Relaxed surfaces of InCr2W2O3F9 (R32)

Miller indices refer to the conventional cell with roughly a = 5.2 Å, c = 28.6 Å. A slab's termination, or an adsorbate's site, needn't be the most stable one. Unless it was free, the lattice is the bulk crystal's, which may come from another functional.

A (10-11) slab (6 Cr, 27 F, 3 In, 9 O and 6 W atoms, net moment 1.6 μB), relaxed in r2SCAN with the first 19 atoms held:
51
Lattice="5.2239 0 0 -2.612 9.744 0 0 0 27.6443" pbc="T T F"
O 4.213 0.271 11.335
F 2.062 5.222 11.84
O 1.601 0.429 12.344
Cr 0 1.465 12.428
F 3.629 2.676 12.567
F 0.517 8.058 12.957
F 1.078 2.814 13.45
W 2.612 4.188 13.528
F -1.031 5.499 13.604
In 2.612 0.7 14.074
O 4.634 0.7 14.074
F 1.581 5.646 14.545
W 0 6.957 14.621
F -1.534 8.33 14.698
F 3.128 3.087 15.192
F 1.017 8.469 15.582
Cr 2.612 9.679 15.721
O 1.601 0.971 15.805
F -0.55 5.922 16.309
F -0.712 4.699 7.791
O 4.163 0.382 7.931
F 1.054 2.365 8.147
Cr 2.685 1.21 8.381
F 3.082 7.53 8.678
W -0.006 3.706 9.221
F 1.675 4.768 9.212
F 3.486 2.732 9.325
In 2.545 9.449 9.533
O 1.943 0.081 9.66
W 2.638 6.304 10.215
F 1.043 7.651 10.188
F -0.947 5.089 10.394
F 0.525 2.535 10.783
F -1.619 7.808 11.199
Cr -0.012 9.015 11.271
O 4.261 1.143 16.903
Cr 2.612 2.144 16.886
F 1.04 3.332 17.1
F -2.183 8.487 17.305
F 3.597 3.669 17.879
F 1.356 6.179 18.026
W -0.519 5.388 18.229
O 1.98 1.294 18.497
In 0.05 2.071 18.558
W 3.089 7.11 18.751
F 1.323 8.362 19.4
Cr 2.982 0.203 19.598
F 0.258 4.088 19.552
F -1.153 8.497 19.741
F 3.283 5.425 19.844
O 4.225 1.291 20.111

A (01-18) slab (8 Cr, 36 F, 4 In, 12 O and 8 W atoms), relaxed in r2SCAN:
68
Lattice="5.2239 0 0 0 15.4343 0 0 0 26.9097" pbc="T T F"
F 0.353 6.129 7.36
F 0.956 2.668 7.746
O 1.469 13.265 7.897
F 3.562 1.775 8.52
Cr 5.223 13.745 8.921
F 0.47 8.256 9.05
O 4.59 11.801 9.03
F 0.423 0.268 9.14
In 2.586 12.273 9.149
W 0.046 6.239 9.191
W 5.206 2.226 9.254
F 4.799 4.258 9.432
Cr 0.076 10.173 9.486
O 1.784 10.54 10.094
F 3.613 14.146 10.159
F 1.547 2.638 10.509
F 3.762 6.679 10.548
O 4.296 9.607 10.919
F 1.274 13.311 10.901
F 0.99 6.113 11.043
F 4.294 1.947 11.114
Cr 2.676 10.176 11.762
F 3.323 12.044 11.814
O 2.038 8.365 11.921
W 2.776 14.033 12.037
F 2.18 0.564 12.196
W 2.663 2.538 12.227
Cr 2.598 6.556 12.151
In 0.029 8.33 12.199
F 3.101 4.578 12.354
F 1.08 10.656 12.885
F 4.432 14.748 13.068
O 4.152 6.951 13.188
F 1.124 3.247 13.429
F 3.736 9.943 13.482
O 1.54 6.24 13.722
F 1.82 13.877 13.843
F 3.692 2.535 14.026
F 0.488 8.612 14.557
In 2.641 4.861 14.711
W 0.051 10.653 14.684
F 4.792 12.627 14.715
Cr 5.21 6.635 14.759
W 0.164 14.592 14.874
O 4.65 4.826 14.99
F 0.712 1.147 15.097
Cr 0.064 3.015 15.148
F 1.682 11.244 15.796
F 3.602 7.078 15.868
O 1.684 3.584 15.991
F 3.886 15.314 16.009
F 1.15 6.511 16.362
F 4.158 10.553 16.402
O 4.396 2.651 16.816
F 1.001 14.479 16.752
Cr 2.687 3.018 17.425
F 2.186 8.933 17.478
W 2.658 6.952 17.72
W 2.594 10.965 17.657
In 5.198 0.918 17.762
F 3.035 12.923 17.771
O 1.978 1.39 17.881
F 3.081 4.935 17.861
Cr 2.611 14.881 17.99
F 0.949 11.415 18.39
O 4.081 15.361 19.014
F 3.567 10.523 19.164
F 2.965 7.063 19.551

A (11-23) slab (10 Cr, 45 F, 5 In, 15 O and 10 W atoms, net moment 0.8 μB), relaxed in r2SCAN with the first 33 atoms held:
85
Lattice="9.0481 0 0 -1.508 9.9747 0 0 0 27.0823" pbc="T T F"
Cr 1.508 7.632 11.417
F -0.035 6.363 11.608
In 7.54 8.607 11.682
F 4.246 3.547 11.947
F 7.818 3.547 11.947
Cr 4.524 9.582 11.946
F 2.727 6.216 12.15
F 6.356 6.232 12.091
F 1.508 3.421 12.412
W 0 2.039 12.606
F 7.575 0.606 12.752
F 1.184 0.474 13.236
O 1.265 8.188 13.227
O 4.768 8.188 13.227
F 4.813 0.458 13.294
W 3.016 4.516 13.278
O 7.54 8.077 13.633
Cr 6.032 6.948 13.938
F 4.489 5.679 14.129
In 3.016 7.923 14.202
F -0.278 2.863 14.468
F 3.294 2.863 14.468
Cr 0 8.898 14.467
F 1.832 5.548 14.612
F 7.251 5.532 14.671
F 6.032 2.737 14.932
W 4.524 1.355 15.127
F 1.543 9.896 15.273
O 0.243 7.504 15.747
O 5.789 7.504 15.747
W 7.54 3.832 15.799
F -1.219 9.749 15.815
F 4.2 9.765 15.757
F 8.152 3.19 6.11
F 4.527 5.081 7.35
W 0.148 3.527 7.573
F 1.772 4.787 7.783
O 1.15 9.605 8.12
F 4.998 1.484 8.503
F 1.293 2.249 8.538
W 3.361 6.014 8.488
O 4.152 7.627 8.459
O 7.45 9.561 8.551
Cr 6.141 8.477 8.912
In 2.844 9.453 9.114
Cr 1.462 0.28 9.348
F -0.188 4.181 9.474
F 7.078 6.725 9.457
F 3.387 4.322 9.61
F 1.863 6.698 9.645
F 6.074 4.047 9.893
W 4.56 2.672 10.118
F 3.075 1.268 10.305
O 0.211 8.807 10.627
O 5.757 8.825 10.714
F 0.239 1.078 10.826
F 5.779 1.209 10.825
W 7.541 5.192 10.753
O 3.026 8.766 11.044
O 3.012 7.364 16.135
Cr 1.535 6.249 16.479
F 0.022 4.851 16.683
F 7.823 2.032 16.813
In 7.559 7.523 16.812
F 4.16 2.319 16.973
F 2.742 4.67 16.975
F 6.124 4.585 17.052
Cr 4.462 8.151 17.056
F 1.387 2.14 17.303
W -0.019 0.704 17.663
F 6.125 9.201 17.818
F -0.394 9.224 18.139
W 2.887 3.17 18.266
O 1.21 6.589 18.272
O 4.684 6.79 18.338
F 3.316 9.031 18.269
O 7.423 6.54 18.559
Cr 5.886 5.474 18.717
Cr -0.11 5.417 19.013
F 4.398 4.172 19.151
F 1.482 4.064 19.296
F -0.209 1.406 19.36
F 2.99 1.732 19.441
F 7.336 4.301 19.486
In 2.736 7.383 19.721

A (0001) slab (8 Cr, 36 F, 4 In, 12 O and 8 W atoms, net moment 2.1 μB), relaxed in r2SCAN with the first 36 atoms held:
68
Lattice="5.2239 0 0 0 9.0481 0 0 0 33.9932" pbc="T T F"
W 2.612 1.508 11.91
W 0 6.032 11.91
F 1.581 0.278 13.194
F 4.193 1.23 13.194
F 2.062 3.016 13.194
F 4.193 4.802 13.194
F 1.581 5.754 13.194
F 4.674 7.54 13.194
W 0 0 14.477
W 2.612 4.524 14.477
F 0.517 1.473 15.822
F 3.629 3.34 15.822
F 1.078 4.235 15.822
F 3.128 5.997 15.822
F 1.017 7.864 15.822
F 3.69 8.759 15.822
Cr 0 3.016 16.997
Cr 2.612 7.54 16.997
In 0 0 18.007
O 2.022 0 18.007
O 4.213 1.751 18.007
O 1.601 2.773 18.007
In 2.612 4.524 18.007
O 4.634 4.524 18.007
O 1.601 6.276 18.007
O 4.213 7.297 18.007
Cr 2.612 1.508 19.017
Cr 0 6.032 19.017
F 3.69 0.289 20.192
F 1.017 1.184 20.192
F 3.128 3.051 20.192
F 1.078 4.813 20.192
F 3.629 5.708 20.192
F 0.517 7.575 20.192
W 0 0 21.537
W 2.612 4.524 21.537
O 1.508 7.041 8.093
In 2.851 2.242 8.246
O 1.357 3.556 8.216
Cr 0.368 8.709 8.186
O 4.741 1.404 8.301
O 4.108 4.029 8.345
In 0.134 5.594 8.334
O 4.214 7.532 8.393
O 2.004 0.358 8.709
Cr 0.046 2.925 9.363
Cr 2.68 7.753 9.48
F 3.579 2.638 10.509
F 0.51 4.642 10.46
F 3.629 6.29 10.611
F 1.08 7.349 10.742
F 1.004 1.919 10.762
F 3.391 8.959 10.901
F 4.532 4.39 22.271
F 1.891 8.871 22.298
F 2.604 6.402 22.378
F 0.138 1.887 22.465
F 2.52 2.7 22.479
F 5.14 7.258 22.505
W 0.892 3.645 23.26
W 3.501 8.111 23.34
F 0.889 5.172 24.265
F 4.436 3.157 24.545
F 4.71 0.181 24.599
Cr 3.37 1.552 24.651
F 1.79 2.729 24.746
F 3.982 6.857 24.655
F 2.281 8.975 24.725

A (0001) slab (8 Cr, 36 F, 4 In, 12 O and 8 W atoms, net moment 2.1 μB), relaxed in r2SCAN with the first 36 atoms held:
68
Lattice="5.2239 0 0 0 9.0481 0 0 0 33.9932" pbc="T T F"
W 2.612 1.508 11.91
W 0 6.032 11.91
F 1.581 0.278 13.194
F 4.193 1.23 13.194
F 2.062 3.016 13.194
F 4.193 4.802 13.194
F 1.581 5.754 13.194
F 4.674 7.54 13.194
W 0 0 14.477
W 2.612 4.524 14.477
F 0.517 1.473 15.822
F 3.629 3.34 15.822
F 1.078 4.235 15.822
F 3.128 5.997 15.822
F 1.017 7.864 15.822
F 3.69 8.759 15.822
Cr 0 3.016 16.997
Cr 2.612 7.54 16.997
In 0 0 18.007
O 2.022 0 18.007
O 4.213 1.751 18.007
O 1.601 2.773 18.007
In 2.612 4.524 18.007
O 4.634 4.524 18.007
O 1.601 6.276 18.007
O 4.213 7.297 18.007
Cr 2.612 1.508 19.017
Cr 0 6.032 19.017
F 3.69 0.289 20.192
F 1.017 1.184 20.192
F 3.128 3.051 20.192
F 1.078 4.813 20.192
F 3.629 5.708 20.192
F 0.517 7.575 20.192
W 0 0 21.537
W 2.612 4.524 21.537
O 1.506 7.035 8.1
In 2.85 2.236 8.235
O 1.357 3.556 8.223
Cr 0.367 8.703 8.196
O 4.741 1.404 8.313
O 4.105 4.023 8.348
In 0.126 5.591 8.324
O 4.205 7.509 8.391
O 2.015 0.357 8.707
Cr 0.044 2.923 9.365
Cr 2.68 7.751 9.472
F 3.579 2.643 10.522
F 0.507 4.643 10.468
F 3.625 6.288 10.636
F 1.004 1.917 10.773
F 1.078 7.347 10.76
F 3.385 8.963 10.911
F 1.96 8.853 22.158
F 2.675 6.471 22.349
F 4.492 4.393 22.366
F 0.091 1.842 22.464
F 2.548 2.662 22.504
F 5.211 7.36 22.647
W 0.98 3.768 23.237
W 3.442 8.118 23.298
F 0.923 5.306 24.259
F 2.22 0.154 24.455
F 4.589 0.161 24.559
F 3.826 6.797 24.552
Cr 3.422 1.748 24.724
F 2.071 3.126 24.818
F 4.719 3.081 24.787

A (10-14) slab (6 Cr, 27 F, 3 In, 9 O and 6 W atoms, net moment 1.1 μB), relaxed in r2SCAN with the first 22 atoms held:
51
Lattice="5.2239 0 0 0 11.3604 0 0 0 26.4171" pbc="T T F"
F 3.128 1.52 11.204
In 2.612 4.154 11.292
O 4.634 4.154 11.292
F 4.674 9.834 11.292
F 3.128 6.788 11.38
F 1.078 2.456 12.697
O 1.601 5.084 12.776
F 1.581 10.782 12.805
F 1.017 7.779 12.962
Cr 0 4.098 13.106
W 2.612 1.163 13.166
Cr 2.612 6.611 13.311
W 0 9.547 13.251
F 3.629 2.931 13.455
O 4.213 5.626 13.641
F 4.193 11.288 13.612
F 3.69 8.254 13.72
F 0.517 3.922 15.037
F 2.062 0.876 15.125
In 0 6.556 15.125
O 2.022 6.556 15.125
F 0.517 9.19 15.213
In 5.208 1.777 6.739
O 2.025 1.722 7.512
F 1.947 7.346 7.641
F 0.626 10.237 7.602
O 4.23 2.665 8.833
F 3.692 11.23 9.027
Cr 2.601 1.736 9.137
F 3.626 5.39 9.135
F 4.126 8.396 9.098
W 2.578 7.126 9.4
W 0.018 10.129 9.356
Cr 5.172 4.061 9.506
F 1.112 0.4 9.757
O 1.614 3.241 9.782
F 1.086 5.848 9.826
F 1.519 8.883 9.845
F 3.865 4.801 16.545
F 4.185 1.767 16.636
O 4.249 7.435 16.679
F 3.798 10.204 16.791
W 0.111 3.431 16.922
Cr 2.596 6.579 16.918
W 2.666 0.46 17.11
Cr 0.131 8.936 17.186
F 1.199 5.099 17.319
F 1.131 10.659 17.537
F 1.474 2.131 17.597
O 1.567 7.858 17.597
F 3.351 0.468 18.872

A (11-26) slab (10 Cr, 45 F, 5 In, 15 O and 10 W atoms, net moment 1.6 μB), relaxed in r2SCAN with the first 34 atoms held:
85
Lattice="9.0481 0 0 3.016 10.9527 0 0 0 27.0067" pbc="T T F"
F 4.246 2.231 11.361
F 7.818 2.231 11.361
O 5.789 7.698 11.379
O 9.292 7.698 11.379
F 10.591 10.135 11.468
W 9.048 0.611 11.656
F 9.013 5.049 11.679
O 3.016 7.496 11.749
F 1.508 2.001 11.785
Cr 10.556 6.327 11.786
F 4.2 9.896 11.908
F 7.829 9.867 11.961
F 6.356 4.81 12.12
F 2.727 4.781 12.173
In 7.54 7.215 12.268
Cr 4.524 8.103 12.75
W 3.016 2.867 12.88
F 3.294 0.985 13.657
F 8.77 0.985 13.657
O 4.768 6.452 13.675
O 10.313 6.452 13.675
F 6.067 8.889 13.764
F 4.489 3.803 13.975
O 7.54 6.251 14.045
W 7.54 10.318 13.951
F 6.032 0.755 14.08
Cr 6.032 5.081 14.081
F 8.724 8.65 14.204
F 3.305 8.622 14.257
F 1.832 3.564 14.415
F 7.251 3.535 14.469
In 3.016 5.97 14.563
Cr 9.048 6.858 15.045
W 7.54 1.621 15.175
F 2.19 5.929 7.398
F 4.847 2.004 7.523
F 5.448 5.63 8.615
W 3.508 5.812 8.666
O 4.125 7.592 8.95
O 10.12 8.945 9.035
F 3.55 3.851 9.115
F 8.783 3.608 9.242
F 2.92 0.925 9.345
W 4.466 1.948 9.335
O 7.389 8.639 9.403
Cr 6.035 7.614 9.476
F 5.491 0.27 9.679
F 6.087 3.118 9.694
F 1.84 5.933 9.841
F 3.333 10.842 9.792
F 7.466 5.932 10.036
In 2.746 8.756 10.064
Cr 8.899 9.323 10.303
W 7.617 4.086 10.612
O 9.278 5.189 15.92
F 10.917 10.667 15.888
F 7.198 10.91 15.939
O 5.802 5.163 16
F 10.638 7.664 16.038
F 8.97 2.593 16.332
W 3.073 9.079 16.27
Cr 1.522 3.873 16.423
O 2.999 5.043 16.361
F 4.596 10.479 16.398
F 4.213 7.423 16.498
F 7.924 7.53 16.638
F 2.674 2.199 16.679
F 6.423 2.395 16.692
In 7.557 4.457 16.807
Cr 4.526 5.557 17.328
W 3.031 0.416 17.541
F 2.974 9.35 18.14
O 10.187 4.171 18.27
F 6.011 6.463 18.347
F 6.485 9.669 18.262
F 4.497 1.335 18.622
O 4.34 4.229 18.589
W 7.922 7.052 18.569
Cr 5.693 2.91 18.774
O 7.364 3.812 18.846
F 1.948 1.026 18.957
F 9.409 8.104 18.971
Cr 8.794 4.942 19.183
In 2.635 3.667 19.947
F 7.805 6.283 20.405

A (11-20) slab (8 Cr, 36 F, 4 In, 12 O and 8 W atoms), relaxed in r2SCAN with the first 24 atoms held:
68
Lattice="9.0481 0 0 3.016 9.6266 0 0 0 25.1274" pbc="T T F"
O 4.524 0 10.926
F 1.508 4.813 10.966
In 0 0 11.516
Cr 6.032 1.01 11.516
W 9.048 3.53 11.516
W 3.016 6.097 11.516
Cr 6.032 8.616 11.516
F 7.575 2.185 12.032
F 4.489 7.442 12.032
F 1.184 2.185 12.533
F 10.88 7.442 12.533
F 4.813 2.185 12.594
F 7.251 7.442 12.594
O 2.773 0 13.117
O 6.276 0 13.117
F 3.294 4.813 13.097
F 8.77 4.813 13.097
O 0 0 13.538
F 6.032 4.813 13.578
In 4.524 0 14.128
Cr 1.508 1.01 14.128
W 4.524 3.53 14.128
W 7.54 6.097 14.128
Cr 10.556 8.616 14.128
F 4.815 2.218 7.657
F 7.391 7.392 7.651
O 2.7 0.12 7.917
F 3.355 4.686 7.979
O 9.369 9.395 7.98
F 8.771 4.882 8.055
O 12.039 9.552 8.418
F 6.05 4.826 8.565
In 7.507 9.617 8.724
Cr 1.493 0.928 8.94
Cr 10.631 8.758 8.922
W 4.47 3.565 8.954
W 7.66 6.056 8.975
F 2.878 2.383 9.406
F 9.276 7.188 9.434
F 9.263 2.145 10.026
F 2.729 7.448 10
F 5.691 2.402 10.091
F 6.417 7.24 10.068
O 1.758 0.003 10.538
O 10.298 9.61 10.53
F 4.291 4.729 10.586
F 7.754 4.892 10.611
F 3.009 2.255 14.638
F 9.032 7.412 14.632
F 9.371 2.517 14.946
F 6.522 7.601 15.018
F 2.741 7.157 15.069
F 4.119 5.056 15.547
F 8.009 4.713 15.589
F 5.534 3.016 15.82
O 10.38 9.449 15.777
O 1.582 0.177 15.855
O 4.584 0.344 16.15
Cr 6.284 1.273 16.309
F 10.634 5.262 16.498
W 9.389 3.577 16.66
Cr 6.073 8.952 16.665
W 3.272 6.369 16.818
F 8.012 2.099 17.084
F 5.062 7.132 17.103
In 2.929 9.218 17.118
F 1.19 3.29 18.314
F 2.988 5.935 18.584

A (1 0 -1 10) slab (10 Cr, 45 F, 5 In, 15 O and 10 W atoms, net moment 2.1 μB), relaxed in r2SCAN with the first 31 atoms held:
85
Lattice="5.2239 0 0 0 17.8909 0 0 0 26.6814" pbc="T T F"
F 3.629 14.255 11.423
F 4.674 1.319 11.467
F 3.629 6.273 11.512
In 0 10.264 11.467
O 2.022 10.264 11.467
F 1.078 15.009 11.904
W 2.612 4.552 12.009
Cr 0 13.35 12.239
F 1.581 2.824 12.428
O 4.213 11.741 12.41
F 0.517 7.847 12.516
F 4.193 3.627 12.941
F 3.128 16.495 12.853
O 1.601 12.601 12.959
Cr 2.612 10.992 13.13
W 0 1.899 13.36
F 3.69 9.332 13.465
F 1.017 0.178 13.857
F 2.062 5.132 13.902
F 1.017 10.086 13.946
In 2.612 14.078 13.902
O 4.634 14.078 13.902
F 3.69 0.932 14.339
W 0 8.365 14.443
Cr 2.612 17.163 14.673
O 1.601 15.554 14.844
F 4.193 6.638 14.863
F 3.128 11.66 14.951
F 0.517 2.417 15.287
F 1.581 7.44 15.375
O 4.213 16.415 15.394
F 0.851 12.175 6.814
O 4.133 4.102 7.675
F 0.632 0.254 7.905
F 3.042 8.671 8.035
Cr 2.582 3.278 8.215
O 1.587 4.955 8.175
F 4.18 13.651 8.175
W 0.033 12.159 8.442
In 2.645 6.633 8.572
F 3.517 1.529 8.847
Cr 5.175 4.578 9.038
F 1.074 10.475 8.955
O 4.619 6.39 9.079
F 0.824 2.592 9.204
F 1.859 15.333 9.241
F 3.823 11.18 9.451
W 5.159 0.745 9.561
Cr 2.609 9.433 9.796
O 1.614 7.837 9.962
F 4.155 16.921 10.031
F 3.56 3.938 10.288
F 0.439 12.605 10.369
O 4.232 8.777 10.527
F 1.498 17.735 10.489
Cr 5.21 7.156 10.697
W 2.569 15.963 10.893
F 0.952 5.328 10.963
Cr 5.204 14.809 15.545
W 2.605 5.705 15.798
F 0.996 13.124 15.839
F 3.665 4.032 16.088
F 3.526 13.985 16.238
In 5.178 0.085 16.324
F 4.79 9.087 16.348
O 2.005 17.882 16.328
F 1.044 4.844 16.747
W 2.563 12.311 16.849
F 1.513 10.527 17.121
Cr 5.181 3.18 17.206
O 4.198 1.521 17.318
F 0.234 15.124 17.486
F 3.062 6.188 17.619
F 4.152 11.368 17.755
Cr 2.537 0.904 17.906
O 1.604 2.476 17.969
W 0.019 9.677 18.228
F 2.234 13.612 18.43
W 1.947 15.723 18.419
F 1.09 8.176 18.569
F 3.475 17.081 18.605
F 1.054 17.604 18.632
O 4.506 3.841 18.75
In 2.529 4.256 19.013
F 4.481 9.7 19.899

A (0 1 -1 11) slab (10 Cr, 45 F, 5 In, 15 O and 10 W atoms, net moment 3.4 μB), relaxed in r2SCAN with the first 37 atoms held:
85
Lattice="5.2239 0 0 2.612 19.1792 0 0 0 28.0442" pbc="T T F"
F 1.017 5.32 11.591
F 4.674 18.987 11.751
F 3.629 13.474 11.912
O 4.213 8.955 12.008
W 2.612 1.756 12.104
F 6.302 12.7 12.361
F 3.128 3.705 12.528
F 6.805 17.442 12.648
Cr 2.612 5.629 12.77
O 2.022 7.44 12.887
In 5.224 7.44 12.887
Cr 2.612 9.252 13.004
F 4.193 16.618 13.126
F 3.128 11.176 13.245
F 1.078 2.181 13.413
W 2.612 13.125 13.669
O 4.213 5.926 13.766
F 3.629 1.407 13.862
F 2.062 15.074 14.022
F 6.241 9.561 14.182
O 1.601 5.042 14.278
W 2.612 17.022 14.375
F 3.69 8.787 14.631
F 3.128 18.971 14.799
F 4.193 13.529 14.919
Cr 5.224 1.716 15.04
In 2.612 3.528 15.157
O 4.634 3.528 15.157
Cr 5.224 5.339 15.274
F 6.805 12.706 15.396
F 5.74 7.263 15.516
F 6.302 17.447 15.684
W 5.224 9.212 15.94
O 1.601 2.013 16.037
F 3.629 16.673 16.133
F 4.674 11.161 16.293
F 3.629 5.648 16.453
O 3.909 17.113 7.19
F 0.895 2.563 7.746
O 6.896 15.611 7.746
F 5.537 5.919 7.946
In 4.922 15.765 8.198
Cr 2.412 17.372 8.205
F 3.539 1.407 8.335
Cr 2.472 14.18 8.661
F 3.034 19.134 8.9
O 4.354 13.918 9.086
W 5.143 1.868 9.158
F 4.618 3.82 9.582
F 6.068 17.449 9.556
O 6.887 12.817 9.699
W 5.27 5.74 9.782
F 5.773 7.707 10.103
F 3.712 16.526 10.13
F 1.485 2.191 10.44
O 4.686 11.42 10.428
Cr 5.286 9.598 10.539
Cr 5.277 13.254 10.607
In 2.71 11.544 10.851
F 4.266 1.32 10.954
F 5.859 15.096 11.037
F 3.789 6.081 11.193
O 1.789 9.841 11.384
W 5.217 17.035 11.391
O 4.317 1.076 16.643
W 5.211 13.113 16.686
F 1.192 4.87 16.86
F 1.645 9.543 17.137
F 5.718 15.023 17.053
Cr 2.637 1.299 17.385
In 2.525 18.427 17.353
F 3.633 13.57 17.545
Cr 5.186 16.905 17.501
F 4.129 8.713 17.629
O 4.517 18.826 17.64
F 3.1 3.211 17.913
F 6.222 12.503 18.11
W 2.694 5.204 18.259
F 2.204 7.179 18.51
O 6.654 17.325 18.544
W 2.63 9.157 18.912
F 3.383 10.838 18.998
F 6.165 9.17 19.645
F 3.031 5.04 20.082
F 3.431 8.697 20.523

A (0 1 -1 11) slab (10 Cr, 45 F, 5 In, 15 O and 10 W atoms, net moment 2.8 μB), relaxed in r2SCAN with the first 37 atoms held:
85
Lattice="5.2239 0 0 2.612 19.1792 0 0 0 28.0442" pbc="T T F"
F 1.017 5.32 11.591
F 4.674 18.987 11.751
F 3.629 13.474 11.912
O 4.213 8.955 12.008
W 2.612 1.756 12.104
F 6.302 12.7 12.361
F 3.128 3.705 12.528
F 6.805 17.442 12.648
Cr 2.612 5.629 12.77
O 2.022 7.44 12.887
In 5.224 7.44 12.887
Cr 2.612 9.252 13.004
F 4.193 16.618 13.126
F 3.128 11.176 13.245
F 1.078 2.181 13.413
W 2.612 13.125 13.669
O 4.213 5.926 13.766
F 3.629 1.407 13.862
F 2.062 15.074 14.022
F 6.241 9.561 14.182
O 1.601 5.042 14.278
W 2.612 17.022 14.375
F 3.69 8.787 14.631
F 3.128 18.971 14.799
F 4.193 13.529 14.919
Cr 5.224 1.716 15.04
In 2.612 3.528 15.157
O 4.634 3.528 15.157
Cr 5.224 5.339 15.274
F 6.805 12.706 15.396
F 5.74 7.263 15.516
F 6.302 17.447 15.684
W 5.224 9.212 15.94
O 1.601 2.013 16.037
F 3.629 16.673 16.133
F 4.674 11.161 16.293
F 3.629 5.648 16.453
O 3.902 17.107 7.182
F 0.897 2.548 7.736
O 6.884 15.604 7.737
F 5.547 5.905 7.946
In 4.912 15.764 8.201
Cr 2.4 17.37 8.184
F 3.534 1.426 8.335
Cr 2.467 14.182 8.658
F 3.023 19.135 8.876
O 4.347 13.915 9.089
W 5.144 1.868 9.154
F 4.626 3.816 9.586
F 6.065 17.449 9.554
O 6.885 12.82 9.698
W 5.275 5.739 9.783
F 5.778 7.704 10.104
F 3.716 16.522 10.135
F 1.486 2.185 10.433
O 4.687 11.418 10.43
Cr 5.294 9.598 10.54
Cr 5.276 13.254 10.607
In 2.711 11.547 10.848
F 4.265 1.33 10.943
F 5.858 15.097 11.037
F 3.791 6.083 11.189
O 1.792 9.844 11.383
W 5.218 17.036 11.391
O 4.363 1.081 16.662
W 5.214 13.11 16.681
F 1.186 4.89 16.864
F 5.741 15.021 17.013
F 1.646 9.556 17.132
Cr 2.659 1.323 17.421
Cr 5.255 16.914 17.431
In 2.582 18.476 17.362
F 3.643 13.584 17.545
F 4.128 8.715 17.629
O 4.58 18.789 17.644
F 3.115 3.245 17.903
F 6.225 12.505 18.108
W 2.69 5.226 18.259
F 2.189 7.201 18.525
O 6.723 17.27 18.47
W 2.63 9.176 18.909
F 3.394 10.854 18.978
F 6.168 9.213 19.647
F 3.027 5.075 20.085
F 3.437 8.728 20.521
